Relaxed surfaces of MnInAlSe4 (I-4)

Miller indices refer to the conventional cell with roughly a = 5.9 Å, c = 11.0 Å. A slab's termination, or an adsorbate's site, needn't be the most stable one. Unless it was free, the lattice is the bulk crystal's, which may come from another functional.

A (101) slab (2 Al, 2 In, 2 Mn and 8 Se atoms), relaxed in r2SCAN with the first 6 atoms held:
14
Lattice="5.8744 0 0 2.9372 6.224 0 0 0 23.2462" pbc="T T F"
Se 1.452 2.107 9.7
In 2.937 4.158 10.306
Se 7.309 6.201 10.897
Se 4.422 3.525 12.349
Mn 5.874 5.544 12.896
Se 1.502 1.348 13.457
Se 4.245 0.795 7.025
Mn 5.523 2.563 8.033
Se 4.416 4.805 8.284
Al 2.979 0.375 8.902
Al 2.939 3.191 14.217
In 5.439 0.939 15.005
Se 7.244 4.873 14.967
Se 4.159 2.718 16.191

A (100) slab (8 Al, 8 In, 8 Mn and 32 Se atoms), relaxed in r2SCAN:
56
Lattice="11.7488 0 0 -5.8744 10.9748 0 0 0 26.122" pbc="T T F"
Se 1.272 1.349 7.06
Se 7.146 1.349 7.06
Se -1.355 4.158 7.05
Se 4.519 4.158 7.05
Al -0.045 2.811 8.374
Al 5.829 2.811 8.374
Mn -2.598 5.059 8.88
Mn 3.276 5.059 8.88
In 2.565 0.54 9.008
In 8.439 0.54 9.008
Se 1.414 3.881 10.045
Se 7.289 3.881 10.045
Se 4.581 1.556 10.131
Se 10.456 1.556 10.131
Se -1.494 7.012 10.089
Se 4.381 7.012 10.089
Se -4.396 9.445 10.146
Se 1.478 9.445 10.146
In 0.039 5.479 11.556
In 5.914 5.479 11.556
Al -2.914 8.222 11.603
Al 2.96 8.222 11.603
Mn -0.026 10.912 11.612
Mn 5.848 10.912 11.612
Se 1.412 1.489 13.05
Se 7.286 1.489 13.05
Se -1.473 3.957 13.058
Se 4.402 3.957 13.058
Se 1.524 6.975 13.07
Se 7.399 6.975 13.07
Se -1.465 9.445 13.062
Se 4.41 9.445 13.062
Al -0.025 2.733 14.519
Al 5.849 2.733 14.519
Mn 2.958 5.419 14.508
Mn 8.833 5.419 14.508
In -2.978 10.967 14.563
In 2.896 10.967 14.563
Se 4.43 1.522 16.032
Se 10.304 1.522 16.032
Se 1.457 3.955 15.977
Se 7.331 3.955 15.977
Se -1.65 7.041 15.986
Se 4.224 7.041 15.986
Se -4.354 9.366 16.07
Se 1.52 9.366 16.07
In 0.367 6.027 17.11
In 6.242 6.027 17.11
Mn -0.347 10.536 17.233
Mn 5.528 10.536 17.233
Al -2.897 8.296 17.743
Al 2.978 8.296 17.743
Se 1.66 6.835 19.058
Se 7.534 6.835 19.058
Se -1.585 9.641 19.067
Se 4.29 9.641 19.067

A (110) slab (6 Al, 6 In, 6 Mn and 24 Se atoms), relaxed in r2SCAN with the first 14 atoms held:
42
Lattice="6.8823 0 0 3.1459 13.2477 0 0 0 24.7723" pbc="T T F"
In 0 0 11.336
Se 2.489 0.765 11.324
Mn 2.507 3.312 11.336
Se 4.953 4.021 11.348
In 5.014 6.624 11.336
Se 7.503 7.389 11.324
Mn 7.521 9.936 11.336
Se 3.085 10.644 11.348
Se 5.676 0.929 13.448
Al 5.948 3.312 13.413
Se 1.286 4.221 13.377
Se 3.808 7.552 13.448
Al 4.08 9.936 13.413
Se 6.3 10.845 13.377
Se 4.781 4.232 6.268
Se 2.913 10.856 6.268
Se 2.496 0.705 7.179
Se 7.51 7.329 7.179
In 2.96 3.25 7.611
Mn 5.224 6.244 7.554
In 7.974 9.874 7.611
Mn 3.357 12.867 7.555
Se 5.668 0.887 9.148
Se 3.8 7.511 9.148
Se 1.241 4.198 9.239
Se 6.255 10.822 9.239
Al 1.584 6.595 9.29
Al 6.598 13.219 9.29
Se 2.375 0.719 15.361
Se 4.965 4.115 15.409
Se 7.39 7.343 15.361
Se 3.097 10.739 15.409
Mn 6.831 0.033 15.647
In 2.499 3.29 15.598
Mn 4.963 6.657 15.647
In 7.513 9.914 15.598
Al 1.952 6.406 17.012
Al 6.966 13.03 17.012
Se 5.668 0.944 17.591
Se 1.329 4.269 17.621
Se 3.8 7.568 17.591
Se 6.343 10.893 17.621

A (211) slab (4 Al, 4 In, 4 Mn and 16 Se atoms), relaxed in r2SCAN with the first 10 atoms held:
28
Lattice="6.8823 0 0 0.6389 10.7691 0 0 0 24.2388" pbc="T T F"
Se 2.525 7.003 10.397
In 5.014 7.713 10.681
Se 3.714 3.014 10.929
Se 5.075 10.12 11.674
Mn 0 0 11.959
Se 6.235 6.06 12.28
Al 1.573 6.912 12.598
Se 6.9 2.345 12.952
In 2.507 3.056 13.236
Se 1.845 9.125 13.484
Se 3.709 4.688 7.033
Se 4.335 0.741 7.854
Al 5.544 5.577 7.977
Se 6.146 7.748 8.382
In 6.46 1.699 8.712
Se 0.244 4.108 8.986
Mn 2.696 4.712 9.263
Se 1.81 10.699 9.704
Al 3.406 0.8 10.012
Se 2.705 5.476 14.229
Mn 5.248 6.075 14.626
Se 3.475 1.563 15.127
Al 5.753 2.318 15.153
In 7.015 9.356 15.361
Se 5.091 8.06 16.105
Mn 1.49 2.786 16.158
Se 6.382 4.322 16.216
Se 6.806 0.781 16.69
